Relaxed structures: P-3m1 MgBr2(0001) on R-3m Bi2Te2Se(0001)

4 cells of MgBr2(0001) on 3 of Bi2Te2Se(0001), with [2-1-10] along [10-10]; the film is strained by −2.5% and −2.5% in the plane and +2.1% along its normal. The learned potential PET-MAD placed the film on the substrate, for up to three pairs of terminations. DFT then relaxed up to 6 Å on each side of the interface, with the rest of the substrate held and the rest of the film rigid, and the same atoms of each slab alone.

The interface (18 Bi, 24 Br, 12 Mg, 9 Se and 18 Te atoms), relaxed in r2SCAN+rVV10:
81
Lattice="0 7.4588 0 -6.4595 -3.7294 0 0 0 60.48" pbc="T T F"
Te -6.451 -3.725 6.66
Te -4.298 0.005 6.66
Te -2.145 3.734 6.66
Bi -4.3 -2.481 8.415
Bi -6.453 1.248 8.415
Bi -2.147 1.248 8.415
Se -6.455 -1.24 10.266
Se -2.148 -1.24 10.266
Se -4.302 2.49 10.266
Bi -4.306 0 12.102
Bi 0 0 12.102
Bi -2.153 3.729 12.102
Te -4.306 -2.486 13.861
Te -2.153 1.243 13.861
Te 0 4.973 13.861
Te -2.153 -1.243 16.965
Te -4.306 2.486 16.965
Te 0 2.486 16.965
Bi -4.306 0 18.724
Bi 0 0 18.724
Bi -2.153 3.729 18.724
Se -4.306 -2.486 20.57
Se -2.153 1.243 20.57
Se 0 4.973 20.57
Bi -2.153 -1.243 22.417
Bi -4.306 2.486 22.417
Bi 0 2.486 22.417
Te -4.306 0 24.176
Te 0 0 24.176
Te -2.153 3.729 24.176
Te -4.306 -2.486 27.28
Te -2.153 1.243 27.28
Te 0 4.972 27.28
Bi -2.153 -1.243 29.039
Bi -4.306 2.486 29.039
Bi 0 2.486 29.039
Se -4.312 -0.004 30.877
Se -6.457 3.726 30.878
Se -2.155 3.732 30.884
Bi -4.308 -2.487 32.724
Bi -2.158 1.238 32.714
Bi -0.004 4.972 32.722
Te -4.293 2.486 34.464
Te -0.02 2.487 34.46
Te -2.153 6.212 34.471
Br -2.247 4.049 38.044
Br -5.46 -1.547 38.079
Br -2.248 0.341 38.057
Br -5.501 2.184 38.072
Mg -3.315 -1.54 39.592
Mg -0.098 0.326 39.603
Mg -3.33 2.193 39.588
Mg -0.099 4.048 39.599
Br -4.399 0.326 41.125
Br -1.175 2.19 41.129
Br -4.398 4.051 41.127
Br -1.176 5.917 41.13
Br -5.473 -1.545 44.414
Br -2.243 0.32 44.414
Br -5.473 2.184 44.414
Br -2.243 4.049 44.414
Mg -3.32 -1.545 45.946
Mg -0.09 0.32 45.946
Mg -3.32 2.185 45.946
Mg -0.09 4.049 45.946
Br -4.396 0.319 47.476
Br -1.167 2.184 47.476
Br -4.396 4.049 47.476
Br -1.167 5.913 47.476
Br -5.473 -1.55 50.782
Br -2.243 0.315 50.782
Br -5.473 2.18 50.782
Br -2.243 4.044 50.782
Mg -3.322 -1.55 52.313
Mg -0.092 0.315 52.313
Mg -3.322 2.18 52.313
Mg -0.092 4.045 52.313
Br -4.396 0.315 53.852
Br -1.166 2.179 53.852
Br -4.396 4.044 53.852
Br -1.166 5.909 53.852

The strained slab of P-3m1 MgBr2(0001) alone (24 Br and 12 Mg atoms), relaxed in r2SCAN+rVV10:
36
Lattice="0 7.4588 0 -6.4595 -3.7294 0 0 0 30.24" pbc="T T F"
Br -5.472 -1.549 7.219
Br -2.243 0.316 7.219
Br -5.472 2.18 7.219
Br -2.243 4.045 7.219
Mg -3.32 -1.547 8.757
Mg -0.09 0.318 8.757
Mg -3.32 2.182 8.757
Mg -0.09 4.047 8.757
Br -4.396 0.315 10.286
Br -1.166 2.18 10.286
Br -4.396 4.045 10.286
Br -1.166 5.91 10.286
Br -5.47 -1.548 13.584
Br -2.241 0.316 13.584
Br -5.47 2.181 13.584
Br -2.241 4.046 13.584
Mg -3.317 -1.548 15.116
Mg -0.087 0.317 15.116
Mg -3.317 2.181 15.116
Mg -0.087 4.046 15.116
Br -4.394 0.316 16.645
Br -1.164 2.181 16.645
Br -4.394 4.045 16.645
Br -1.164 5.91 16.645
Br -5.47 -1.553 19.952
Br -2.24 0.312 19.952
Br -5.47 2.176 19.952
Br -2.24 4.041 19.952
Mg -3.319 -1.553 21.483
Mg -0.09 0.312 21.483
Mg -3.319 2.177 21.483
Mg -0.09 4.041 21.483
Br -4.393 0.312 23.021
Br -1.164 2.176 23.021
Br -4.393 4.041 23.021
Br -1.164 5.906 23.021
